Relaxed point defects in HfSn2O6 (P42/mnm)

Each is one defect in a periodic cell, named by the atoms that it adds and removes. Nearby atoms may have rearranged, and its site needn't be the most stable one. Unless it was free, the lattice is the bulk crystal's, which may come from another functional.

Sn in place of one O atom (Hf8O47Sn17, charge +5, atomic moments summing to 0.7 μB), loosely relaxed in r2SCAN:
72
Lattice="9.582 0 0 0 9.582 0 0 0 9.6275" pbc="T T T"
O 6.172 1.485 0.045
O 1.543 1.478 0.089
O 8.201 8.135 0.072
O 3.236 8.163 0.066
O 8.675 1.062 1.549
Sn 2.516 2.68 1.456
O 5.731 8.597 1.523
Sn 7.167 2.494 1.569
O 0.913 3.864 1.608
O 5.664 3.857 1.616
O 3.83 5.665 1.589
O 8.632 5.7 1.61
Sn 2.366 7.045 1.558
Sn 7.149 7.081 1.555
O 3.734 0.886 1.794
O 0.987 8.822 1.828
Sn 8.999 0.038 3.202
Sn 2.264 0.199 3.203
O 6.464 1.372 3.201
O 3.276 3.333 3.187
O 8.085 3.362 3.213
Sn 4.792 4.814 3.201
Sn 9.546 4.79 3.205
O 1.432 6.26 3.191
O 6.204 6.253 3.218
O 7.916 8.042 3.2
O 3.366 8.106 3.203
Sn 5.132 9.48 3.203
O 3.749 0.898 4.617
O 0.972 8.803 4.603
O 0.953 3.876 4.802
O 5.626 3.859 4.823
O 3.784 5.642 4.827
O 8.653 5.69 4.825
O 8.675 1.051 4.857
Hf 7.149 2.517 4.864
Hf 2.333 7.011 4.88
Hf 7.164 7.067 4.885
O 5.731 8.616 4.883
Hf 2.558 2.712 4.989
O 1.524 1.508 6.318
Sn 0.036 0.068 6.397
O 6.176 1.46 6.379
O 8.097 3.323 6.446
Sn 9.545 4.763 6.446
O 3.272 8.13 6.35
O 8.189 8.157 6.355
Sn 4.75 9.555 6.415
Sn 4.83 4.869 6.472
O 1.399 6.258 6.453
O 6.254 6.295 6.484
O 3.389 3.411 6.558
O 3.801 0.899 7.989
O 8.665 0.961 8.033
Sn 2.351 2.355 8.032
Sn 7.124 2.356 8.033
O 0.918 3.822 8.03
O 5.752 3.877 8.005
O 3.858 5.811 8.039
O 8.64 5.76 8.004
Sn 2.381 7.228 8.034
Sn 7.273 7.289 8.033
O 0.974 8.735 7.985
O 5.725 8.669 8.041
O 3.41 3.358 9.485
Hf 0.034 0.043 9.589
O 8.068 3.346 9.588
Hf 4.862 4.84 9.567
Hf 9.511 4.799 9.584
O 1.381 6.302 9.598
O 6.293 6.278 9.557
Hf 4.758 9.568 9.582

Sn in place of one O atom (Hf8O47Sn17, charge -3, atomic moments summing to 0.8 μB), loosely relaxed in r2SCAN:
72
Lattice="9.582 0 0 0 9.582 0 0 0 9.6275" pbc="T T T"
Hf 4.822 0.056 0.009
Hf 5.135 4.54 0.034
Hf 9.385 4.756 0.023
O 6.127 6.321 0.002
O 8.019 7.939 0.032
O 3.346 8.106 0.006
O 6.155 1.539 0.126
O 7.506 3.942 0.278
O 8.553 0.841 1.613
O 3.886 0.863 1.643
Sn 2.44 2.414 1.612
Sn 7.176 2.402 1.649
O 1.037 4.252 1.581
O 3.906 5.667 1.551
Sn 2.501 7.109 1.621
Sn 7.079 7.135 1.65
O 5.733 8.632 1.608
O 8.654 5.874 1.697
O 5.617 3.743 1.836
O 1.023 8.584 1.752
Sn 4.833 0.012 3.22
Sn 9.531 0.012 3.203
O 6.278 1.443 3.228
O 3.287 3.319 3.234
O 8.207 3.33 3.181
Sn 4.696 4.793 3.25
Sn 0.043 4.863 3.214
O 1.555 6.286 3.245
O 3.445 8.075 3.199
O 8.064 8.135 3.2
O 6.192 6.227 3.256
O 1.372 1.428 3.364
O 8.575 0.847 4.841
O 3.833 0.887 4.8
Hf 2.335 2.374 4.81
Hf 7.215 2.432 4.815
O 5.692 3.853 4.794
O 1.008 3.96 4.792
O 3.827 5.705 4.839
O 8.728 5.843 4.775
Hf 7.2 7.206 4.803
Hf 2.442 7.259 4.807
O 0.902 8.589 4.776
O 5.757 8.659 4.799
O 8.213 3.498 6.116
O 1.378 1.431 6.269
O 6.251 1.465 6.305
Sn 4.844 0.027 6.391
O 3.341 3.304 6.396
Sn 4.781 4.758 6.396
Sn 0.049 4.898 6.388
O 1.559 6.279 6.361
O 6.19 6.264 6.364
O 3.512 8.051 6.39
O 8.115 8.057 6.41
Sn 0.028 9.515 6.387
O 1.232 8.514 7.775
O 5.774 3.852 7.88
O 3.93 0.893 7.99
Sn 2.463 2.433 8.007
Sn 7.337 2.406 7.999
O 1.012 4.246 8.028
O 8.562 5.779 7.967
Sn 2.594 7.057 7.987
Sn 7.077 7.149 7.991
O 5.769 8.677 8.023
O 3.944 5.622 8.08
O 8.845 0.321 8.203
Hf 0.244 8.622 9.509
Sn 0.311 1.888 9.584
O 3.57 3.29 9.605
O 1.247 6.599 9.602
